Relaxed structures from a DFT study of an N vacancy near the interface of SiO2 on GaN(1-100)

They can include metastable forms and reference structures, such as a clean host or a free molecule. Learned potentials proposed many of the starting structures, and made any amorphous part.

A periodic cell (Ga160H8N159O140Si70, charge +3), relaxed in HSE06:
537
Lattice="12.7344 10.3688 0 -12.7344 10.3688 0 -0.7418 0.9081 25.2844" pbc="T T T"
N -1.844 4.703 0.416
N -1.838 15.075 0.416
Ga -1.83 2.729 0.584
N 4.578 4.84 0.628
Ga -1.812 7.928 0.633
Ga 1.394 8.04 0.586
N -1.898 9.883 0.63
N 10.855 9.896 0.644
N -11.271 10.044 0.6
N 1.463 10.039 0.592
Ga -1.841 13.111 0.574
N 4.571 15.211 0.631
Ga -1.798 18.314 0.641
Ga 1.394 18.427 0.594
Ga 1.405 2.796 0.676
N -5.024 4.614 0.697
N 1.396 4.753 0.662
Ga -5.002 8.023 0.685
Ga 7.745 8.023 0.687
Ga 1.406 13.179 0.667
N -5.017 14.985 0.696
N 1.397 15.125 0.665
Ga 4.563 8.048 0.788
Ga -8.185 8.066 0.795
N -8.114 10.018 0.823
N 4.638 10.006 0.815
Ga -8.14 13.251 0.794
Ga 4.603 13.262 0.787
N -5.039 9.992 0.898
N 7.701 9.991 0.902
Ga -5.006 13.073 0.927
Ga 7.733 13.072 0.929
Ga -0.261 5.421 1.439
Ga -0.249 10.619 1.39
Ga -0.254 15.816 1.447
Ga -0.212 0.244 1.485
Ga -3.401 5.364 1.53
Ga -3.395 15.742 1.529
N -0.223 2.195 1.57
Ga -6.563 5.436 1.638
Ga 6.176 5.428 1.638
Ga 2.975 5.48 1.568
N -3.392 7.315 1.623
N -0.185 7.38 1.58
Ga 3.021 10.658 1.616
N -0.221 12.559 1.567
Ga 2.97 15.87 1.578
N -3.389 17.688 1.623
N -0.183 17.759 1.588
N -6.576 7.377 1.683
N 2.92 7.429 1.669
N 6.162 7.373 1.685
Ga -3.398 10.588 1.706
Ga 9.353 10.587 1.71
Ga -9.749 10.656 1.68
N -3.328 12.53 1.72
N 9.402 12.531 1.72
N -9.752 12.608 1.679
N 2.98 12.602 1.683
N 2.919 17.804 1.674
Ga -6.591 10.643 1.823
Ga 6.16 10.643 1.825
N -6.618 12.581 1.829
N 6.109 12.579 1.83
N -0.242 4.791 3.335
N -0.237 9.968 3.343
N -0.229 15.178 3.343
Ga -0.232 2.817 3.402
N -3.392 4.782 3.414
N 2.982 4.817 3.422
Ga -0.225 7.99 3.399
Ga -0.264 13.245 3.383
N -3.382 15.155 3.414
N 2.97 15.199 3.432
Ga -0.2 18.392 3.418
N -0.204 20.356 3.374
Ga -3.365 2.827 3.509
Ga 2.976 2.849 3.491
Ga -9.795 8.041 3.496
Ga -6.578 8.009 3.513
Ga -3.395 7.973 3.451
Ga 2.957 8.012 3.484
Ga 6.168 8.004 3.512
Ga 9.354 7.981 3.454
N -3.38 9.937 3.521
N 9.351 9.938 3.519
N -9.771 9.999 3.498
N 2.969 9.985 3.495
Ga -3.376 13.207 3.504
Ga 2.999 13.27 3.479
N -6.577 15.179 3.49
N 6.149 15.181 3.49
N -6.586 9.958 3.602
N 6.14 9.958 3.609
Ga -6.582 13.228 3.597
Ga 6.161 13.238 3.593
Ga 1.337 10.772 3.93
Ga -1.801 5.415 4.335
Ga 1.349 5.373 4.278
Ga -1.793 15.815 4.336
Ga 1.351 15.819 4.334
N -1.777 2.188 4.407
N 1.357 2.236 4.381
Ga -4.969 5.43 4.384
Ga 4.558 5.441 4.39
N -8.195 7.406 4.424
N -4.971 7.374 4.418
N -1.777 7.377 4.386
N 1.353 7.388 4.39
N 4.537 7.398 4.425
N 7.764 7.375 4.418
Ga -11.382 10.634 4.368
Ga -4.973 10.606 4.439
Ga -1.792 10.623 4.358
Ga 4.554 10.649 4.444
Ga 7.777 10.605 4.44
Ga 10.964 10.597 4.374
N -4.955 12.564 4.447
N -1.771 12.565 4.405
N 1.351 12.591 4.366
N 7.771 12.564 4.447
Ga -4.961 15.799 4.384
Ga 4.551 15.838 4.392
N -1.776 17.756 4.387
N 1.356 17.761 4.416
Ga -8.195 10.622 4.45
N -8.192 12.58 4.455
N 4.534 12.588 4.457
Ga -1.804 2.822 6.231
Ga 1.364 2.846 6.219
N -4.981 4.795 6.23
N -1.816 4.788 6.193
N 4.581 4.798 6.232
N 1.364 4.865 6.194
Ga -1.797 7.99 6.222
N -11.365 9.995 6.211
N -1.773 9.959 6.206
N 10.957 9.977 6.221
Ga -1.819 13.242 6.214
Ga 1.363 13.21 6.215
N 1.365 15.145 6.188
N -4.961 15.163 6.23
N -1.791 15.173 6.195
N 4.555 15.185 6.236
Ga -1.774 18.391 6.232
Ga 1.371 18.408 6.249
Ga 1.372 7.491 6.254
Ga -8.191 8.032 6.266
Ga -4.986 8.008 6.253
Ga 4.568 8.001 6.259
Ga 7.772 8.008 6.253
N -8.192 9.983 6.272
N -4.984 9.963 6.264
N 4.552 9.966 6.262
N 7.774 9.963 6.265
Ga -8.169 13.204 6.269
Ga -4.97 13.211 6.266
Ga 7.772 13.211 6.267
Ga 4.582 13.258 6.255
N -9.783 12.593 7.147
Ga -0.213 15.815 7.147
Ga 2.949 15.823 7.138
N -0.214 2.219 7.156
Ga -6.57 5.444 7.157
Ga -3.395 5.422 7.16
Ga -0.271 5.36 7.182
Ga 3.007 5.365 7.171
N -6.589 7.39 7.168
N -3.37 7.382 7.157
N -0.223 7.374 7.22
N 2.976 7.381 7.217
N 6.153 7.386 7.169
Ga -12.937 10.619 7.16
Ga -9.788 10.624 7.164
Ga -6.594 10.613 7.166
Ga -3.435 10.615 7.166
Ga 6.22 10.617 7.17
Ga 9.378 10.61 7.161
N -6.563 12.57 7.167
N -3.367 12.564 7.18
N -0.217 12.572 7.16
N 2.956 12.578 7.154
N 6.156 12.568 7.164
N 9.351 12.567 7.184
Ga -6.549 15.797 7.159
Ga -3.374 15.805 7.16
N -3.363 17.752 7.158
N -0.195 17.758 7.201
N 2.949 17.766 7.199
Ga -0.54 10.738 7.363
Ga 3.3 10.752 7.385
Ga -0.226 2.824 9
N -3.384 4.79 8.998
N -0.225 4.791 9.011
N 2.961 4.793 8.992
Ga -6.592 8.023 9.012
Ga -3.368 8.012 8.997
Ga 6.153 8.012 9.017
N -9.777 9.983 8.989
N -6.584 9.972 8.983
N -3.371 9.976 8.987
N -0.195 9.957 9.012
N 2.953 9.961 9.023
N 6.141 9.971 8.984
N 9.353 9.978 8.989
Ga -9.77 13.194 8.989
Ga -6.565 13.212 9.001
Ga -3.393 13.214 9.03
Ga -0.22 13.248 9.024
Ga 6.17 13.22 9.002
Ga 9.343 13.206 9.029
Ga 2.958 13.252 9.013
N -6.558 15.168 8.993
N -3.375 15.159 8.996
N -0.218 15.178 8.988
N 2.953 15.182 8.969
N 6.167 15.168 8.99
Ga -3.359 18.391 8.994
N -0.205 20.347 8.988
Ga -0.18 7.994 9.091
Ga 2.96 8.002 9.092
Ga -0.179 18.398 9.061
Ga 2.956 18.407 9.061
N -1.805 2.204 9.946
N 1.37 2.182 9.868
Ga -4.969 5.409 9.947
Ga 1.371 5.446 9.929
Ga 4.574 5.436 9.898
N -4.97 7.363 9.862
N 7.769 7.363 9.863
Ga -11.355 10.582 9.946
Ga -8.182 10.596 9.916
Ga -5.004 10.629 9.889
Ga 7.75 10.628 9.888
Ga 10.947 10.611 9.919
N -8.162 12.558 9.872
N -1.794 12.569 9.942
N 1.37 12.557 9.866
N 4.561 12.553 9.867
Ga -4.959 15.777 9.948
Ga 1.37 15.848 9.921
Ga 4.562 15.825 9.885
Ga -1.817 5.408 9.975
N -8.185 7.4 9.979
N -1.783 7.371 9.959
N 4.555 7.394 9.986
Ga -1.827 10.616 9.977
Ga 1.38 10.607 9.979
Ga 4.597 10.599 9.982
N -4.986 12.583 9.953
N 7.737 12.583 9.952
Ga -1.807 15.797 9.962
N -1.778 17.745 9.953
N 1.401 7.402 10.082
N 1.401 17.783 10.078
Ga 1.376 2.867 11.655
N 1.362 4.834 11.726
N 4.566 4.802 11.689
Ga -4.962 8.034 11.656
Ga 7.778 8.034 11.657
N -8.2 9.96 11.728
N -5.007 9.98 11.676
N 7.72 9.98 11.676
N 10.949 9.956 11.727
Ga -8.177 13.211 11.681
Ga 4.558 13.221 11.686
Ga 1.377 13.251 11.664
N 1.362 15.206 11.716
N 4.559 15.172 11.676
Ga -1.793 2.847 11.793
N -4.95 4.776 11.798
N -1.831 4.797 11.814
Ga -1.778 7.994 11.8
N -11.349 9.936 11.762
N -1.785 9.947 11.752
N 1.384 9.93 11.769
N 4.534 9.95 11.759
Ga -5.021 13.204 11.827
Ga -1.792 13.226 11.8
Ga 7.714 13.204 11.826
N -4.942 15.145 11.799
N -1.825 15.168 11.803
Ga -1.772 18.378 11.785
Ga -8.161 8.028 11.856
Ga 4.58 8.012 11.873
Ga 1.414 18.389 12.033
Ga 1.417 8.009 12.055
N -9.782 12.595 12.522
N 2.951 12.591 12.52
N -0.164 2.148 12.617
N -6.485 7.332 12.607
N 6.256 7.329 12.613
Ga -3.42 10.583 12.622
Ga 9.33 10.581 12.602
N -3.394 12.515 12.646
N -0.163 12.514 12.616
N 9.336 12.514 12.644
Ga 2.987 5.404 12.671
N -3.416 7.419 12.654
Ga -6.602 10.545 12.675
Ga -0.201 10.549 12.723
Ga 6.15 10.545 12.697
Ga -9.773 10.616 12.726
Ga 2.959 10.618 12.746
N -6.639 12.506 12.726
N 6.092 12.505 12.726
Ga -6.581 15.741 12.668
Ga 6.145 15.748 12.66
Ga 2.986 15.787 12.664
N -3.41 17.791 12.65
Ga -0.201 20.917 12.703
Ga -3.399 5.437 12.828
Ga -0.214 5.363 12.767
Ga -0.212 15.745 12.76
Ga -3.39 15.813 12.825
N -0.24 7.319 12.915
N -0.24 17.694 12.908
N 3.1 7.366 13.107
N 3.1 17.738 13.102
H -3.365 12.793 13.628
H 9.364 12.785 13.628
O 2.88 14.81 14.15
O 2.882 4.439 14.162
O -6.634 9.529 14.184
O 6.097 9.523 14.198
O -3.576 9.765 14.203
O 9.148 9.769 14.188
H -9.843 10.269 14.204
H 2.866 10.265 14.22
Si -9.841 13.223 14.171
Si 2.894 13.228 14.171
O -0.181 14.707 14.247
O -6.745 14.765 14.183
O 5.979 14.771 14.176
Si 0.037 2.755 14.256
O -0.183 4.334 14.257
Si -6.363 7.96 14.259
Si 6.377 7.954 14.267
Si -3.521 8.172 14.268
O -0.216 9.602 14.276
Si 0.037 13.13 14.257
Si -6.977 13.198 14.341
Si 5.756 13.204 14.34
Si -3.516 18.546 14.262
O -0.222 19.98 14.266
Si -0.583 8.069 14.533
Si -0.581 18.446 14.524
O -3.283 5.034 14.594
O -3.264 15.402 14.59
O 1.508 2.288 14.779
O -8.462 12.711 14.815
O 1.508 12.659 14.777
O 4.272 12.713 14.814
O -7.526 7.065 14.932
O 5.211 7.06 14.935
Si 3.638 7.476 14.905
O -4.909 7.59 14.889
O 7.833 7.588 14.89
O -2.129 7.748 14.936
Si 3.635 17.848 14.898
O -2.127 18.126 14.935
O -1.087 1.92 15.051
O -1.086 12.293 15.051
O -6.072 12.509 15.445
O 6.668 12.519 15.441
O -9.033 8.912 15.683
O 3.706 8.912 15.685
O 2.847 6.445 15.848
O 0.161 7.375 15.769
O 2.85 16.811 15.843
O 0.164 17.749 15.76
Si -3.386 4.707 16.169
Si -3.378 15.078 16.165
O -4.838 14.496 16.491
O 7.887 14.504 16.511
Si -1.376 2.29 16.597
O -2.365 3.531 16.584
Si -1.37 12.663 16.6
O -2.35 13.91 16.591
Si -5.461 13.066 16.83
Si 7.266 13.07 16.836
O -4.478 11.848 17.135
O 8.243 11.85 17.148
O 0.021 2.722 17.261
O -3.123 5.871 17.251
Si -8.838 9.161 17.295
Si 3.9 9.161 17.298
O 0.034 13.085 17.256
O -3.136 16.241 17.253
Si 0.097 7.58 17.392
O -1.957 11.399 17.404
O 10.769 11.393 17.399
Si 0.097 17.948 17.383
Si 2.786 6.41 17.483
Si 2.785 16.778 17.478
O 0.4 9.155 17.584
O -9.945 10.287 17.645
O 2.792 10.287 17.644
O 0.399 19.522 17.583
O 1.246 6.581 17.939
O 1.245 16.947 17.93
O -9.106 7.703 17.96
O 3.631 7.704 17.963
O -7.453 9.627 18.012
O 5.284 9.627 18.015
O -6.417 13.325 18.084
O 6.294 13.322 18.079
O 3.423 5.093 18.155
O -1.256 7.282 18.194
Si -3.37 11.44 18.192
Si 9.361 11.442 18.196
O 3.419 15.46 18.154
O -1.256 17.646 18.183
Si -11.297 9.985 18.482
Si 1.44 9.986 18.483
Si -2.62 6.537 18.628
Si -2.621 16.908 18.626
Si 0.433 2.504 18.807
O -3.701 10.018 18.794
O 9.031 10.022 18.802
Si 0.435 12.873 18.806
O 1.651 3.459 19.105
O -3.797 7.51 19.141
O -11.925 11.333 19.057
O 0.815 11.334 19.061
O 1.645 13.833 19.116
O -3.794 17.883 19.145
Si 3.107 4.02 19.336
O -3.318 12.595 19.325
O 9.425 12.6 19.325
Si 3.103 14.394 19.341
O -8.574 13.181 19.379
O 4.15 13.18 19.391
Si -6.994 12.929 19.529
Si 5.732 12.929 19.53
Si -7.105 9.85 19.607
Si 5.632 9.85 19.611
O 1.842 9.009 19.679
O -0.785 13.303 19.75
O 1.841 19.38 19.68
O -0.777 2.936 19.762
Si -4.183 8.901 19.835
Si 8.555 8.904 19.843
O -2.304 5.6 19.934
O -6.693 11.389 19.851
O 6.037 11.39 19.855
O -2.303 15.971 19.932
O -5.794 8.986 20.047
O 6.943 8.987 20.054
Si -2.131 2.391 20.424
Si -2.135 12.761 20.419
O -8.419 9.561 20.531
O 4.317 9.558 20.532
O 6.38 13.791 20.747
O 3.13 4.674 20.804
Si -9.817 8.782 20.837
Si 2.92 8.776 20.834
O -6.351 13.788 20.751
O 3.128 15.05 20.807
O 3.306 7.233 20.923
O 3.305 17.607 20.925
O -1.835 11.285 20.966
O 10.9 11.283 20.969
O -4.571 5.326 21.163
O 5.479 5.827 21.228
O -3.313 9.102 21.206
O 9.424 9.102 21.214
O -4.569 15.695 21.162
O 5.478 16.199 21.23
Si -2.972 5.071 21.316
Si -2.97 15.444 21.316
O -2.643 3.494 21.481
Si 3.88 5.883 21.518
O -2.64 13.864 21.479
Si -6.045 15.159 21.538
Si 6.687 15.161 21.538
Si 3.879 16.259 21.521
O -0.678 8.984 21.772
Si -2.023 9.909 21.778
O -0.676 19.353 21.781
Si -2.02 20.279 21.789
O -10.671 9.161 22.148
O 2.064 9.157 22.144
O -2.395 5.753 22.709
O -2.394 16.123 22.71
Si 0.582 9.287 22.774
Si 0.584 19.659 22.785
O 3.493 5.785 23.104
O -12.425 10.874 23.121
O 0.311 10.874 23.11
O 3.493 16.159 23.107
O -6.031 15.062 23.169
O 6.699 15.06 23.168
O -2.212 10.41 23.304
O 10.525 10.413 23.312
O -4.529 11.045 23.816
O 8.217 11.047 23.831
O -10.108 11.271 23.848
O 2.632 11.258 23.849
O -7.309 11.075 23.89
O 5.434 11.07 23.883
O -4.463 6.621 23.965
O -4.461 16.995 23.964
Si -2.859 6.46 24.091
O 5.632 6.833 24.148
O 0.55 8.434 24.146
Si -2.855 16.838 24.091
Si -5.836 5.865 24.245
O -7.104 6.834 24.151
Si 1.099 11.662 24.235
Si -5.832 16.236 24.244
O 0.555 18.802 24.154
Si -2.998 11.4 24.259
Si 9.752 11.404 24.277
Si -11.641 11.665 24.252
O -2.642 2.598 24.366
O 0.785 2.857 24.364
Si 4.041 6.618 24.355
O -2.277 7.908 24.374
O -2.626 12.954 24.37
O 0.791 13.22 24.366
Si 4.038 16.996 24.358
O -2.276 18.284 24.381
O -9.268 8.097 24.528
O 3.463 8.089 24.524
H -5.683 8.74 24.457
H 7.034 8.742 24.458
Si -5.877 11.543 24.534
Si 6.865 11.541 24.537
Si -8.705 11.677 24.493
Si 4.041 11.672 24.481
O -8.648 13.268 24.545
O 4.068 13.262 24.544
O -5.769 13.113 24.657
O 6.936 13.112 24.659
H 0.687 5.99 24.978
H 0.689 16.37 24.984
